Relaxed surfaces of CoNiB2 (Amm2)

Miller indices refer to the conventional cell with roughly a = 3.0 Å, b = 2.9 Å, c = 7.2 Å. A slab's termination, or an adsorbate's site, needn't be the most stable one. Unless it was free, the lattice is the bulk crystal's, which may come from another functional.

A (111) slab (24 B, 12 Co and 12 Ni atoms), relaxed in r2SCAN with the first 16 atoms held:
48
Lattice="4.8947 0 0 -0.4534 6.378 0 0 0 24.7331" pbc="T T F"
B 4.124 1.946 11.008
B 1.45 5.135 11.008
Co 0.191 0.037 11.149
Co 2.412 3.226 11.149
Ni 2.616 0.682 11.576
Ni -0.058 3.871 11.576
B 0.878 1.94 11.727
B 3.099 5.129 11.727
B 1.039 0.686 13.006
B 3.26 3.875 13.006
Co 4.221 1.966 13.148
Co 1.547 5.155 13.148
Ni 1.752 2.611 13.574
Ni 3.973 5.8 13.574
B 2.687 0.68 13.726
B 0.013 3.869 13.726
B 3.12 1.309 7.076
B 0.446 4.498 7.076
Co 1.444 2.621 7.267
Co 3.664 5.81 7.267
Ni 1.658 0.016 7.557
B -0.073 1.312 7.568
Ni 3.878 3.205 7.557
B 2.148 4.501 7.568
B 0.099 0.046 8.969
B 2.32 3.235 8.969
Co 3.286 1.29 9.154
Co 0.612 4.479 9.154
Ni 0.8 1.935 9.603
Ni 3.02 5.124 9.603
B 1.741 0.005 9.718
B 3.962 3.194 9.718
B 0.172 2.601 15.015
B 2.393 5.79 15.015
Co 1.138 0.716 15.131
Co 3.359 3.905 15.131
Ni 3.549 1.327 15.524
Ni 0.875 4.516 15.524
B 1.838 2.58 15.763
B 4.058 5.769 15.763
Co 0.244 2.621 17.083
Co 2.464 5.81 17.083
B 1.975 1.318 17.173
B 4.195 4.507 17.173
Ni 0.435 0.038 17.5
Ni 2.655 3.227 17.5
B 3.692 1.309 17.63
B 1.018 4.498 17.63

A (110) slab (40 B, 20 Co and 20 Ni atoms), relaxed in r2SCAN:
80
Lattice="7.207 0 0 0 8.3236 0 0 0 23.3816" pbc="T T F"
Ni 1.036 1.118 7.105
B 3.021 1.134 7.084
B 0.56 3.241 7.099
Ni 1.036 5.28 7.105
B 3.021 5.296 7.084
B 0.56 7.402 7.099
Co 2.543 3.21 7.161
Co 2.543 7.371 7.161
B 4.141 0.039 7.918
B 6.662 2.123 7.91
B 4.141 4.201 7.918
B 6.662 6.285 7.91
Ni 4.616 2.08 8.042
Ni 4.616 6.242 8.042
Co 6.217 0.005 8.092
Co 6.217 4.167 8.092
B 0.497 1.048 9.062
B 3.108 3.121 9.076
B 0.497 5.21 9.062
B 3.108 7.283 9.076
Co 2.588 1.011 9.158
Ni 1.042 3.104 9.19
Co 2.588 5.173 9.158
Ni 1.042 7.265 9.19
B 4.109 2.038 10.126
Co 6.186 2.022 10.103
Ni 4.639 4.111 10.122
B 6.684 4.125 10.118
B 4.109 6.199 10.126
Co 6.186 6.184 10.103
Ni 4.639 8.273 10.122
B 6.684 8.287 10.118
Ni 1.033 0.985 11.191
B 3.085 0.972 11.179
B 0.499 3.057 11.179
Co 2.596 3.06 11.201
Ni 1.033 5.146 11.191
B 3.085 5.134 11.179
B 0.499 7.219 11.179
Co 2.596 7.222 11.201
Ni 4.637 1.971 12.19
B 6.689 1.984 12.203
B 4.103 4.061 12.202
Co 6.199 4.057 12.181
Ni 4.637 6.133 12.19
B 6.689 6.146 12.203
B 4.103 8.222 12.202
Co 6.199 8.219 12.181
B 0.506 0.918 13.256
Co 2.583 0.934 13.278
Ni 1.036 3.007 13.259
B 3.081 2.993 13.264
B 0.506 5.08 13.256
Co 2.583 5.096 13.278
Ni 1.036 7.168 13.259
B 3.081 7.154 13.264
Co 6.191 1.944 14.223
Ni 4.646 4.014 14.192
Co 6.191 6.106 14.223
Ni 4.646 8.176 14.192
B 4.101 1.908 14.32
B 6.712 3.996 14.306
B 4.101 6.07 14.32
B 6.712 8.158 14.306
Ni 1.012 0.876 15.34
Co 2.614 2.951 15.29
Ni 1.012 5.038 15.34
Co 2.614 7.112 15.29
B 3.058 0.833 15.472
B 0.537 2.917 15.463
B 3.058 4.995 15.472
B 0.537 7.079 15.463
Co 6.146 3.908 16.221
Co 6.146 8.07 16.221
Ni 4.639 1.838 16.277
B 6.624 1.822 16.298
B 4.163 3.877 16.282
Ni 4.639 5.999 16.277
B 6.624 5.984 16.298
B 4.163 8.039 16.282

A (001) slab (12 B, 6 Co and 6 Ni atoms), relaxed in r2SCAN with the first 8 atoms held:
24
Lattice="2.9092 0 0 0 5.9521 0 0 0 23.2923" pbc="T T F"
Ni 1.455 1.488 10.613
Ni 1.455 4.464 10.613
B 0 0 11.159
B 0 2.976 11.159
B 0 1.488 12.169
B 0 4.464 12.169
Co 1.455 0 12.679
Co 1.455 2.976 12.679
Ni 0 1.488 7.109
Ni 0 4.464 7.109
B 1.455 0 7.534
B 1.455 2.976 7.534
B 1.455 1.488 8.55
B 1.455 4.464 8.55
Co 0 0 9.096
Co 0 2.976 9.096
Ni 0 1.488 14.218
Ni 0 4.464 14.218
B 1.455 0 14.754
B 1.455 2.976 14.754
B 1.455 1.488 15.821
B 1.455 4.464 15.821
Co 0 0 16.246
Co 0 2.976 16.246
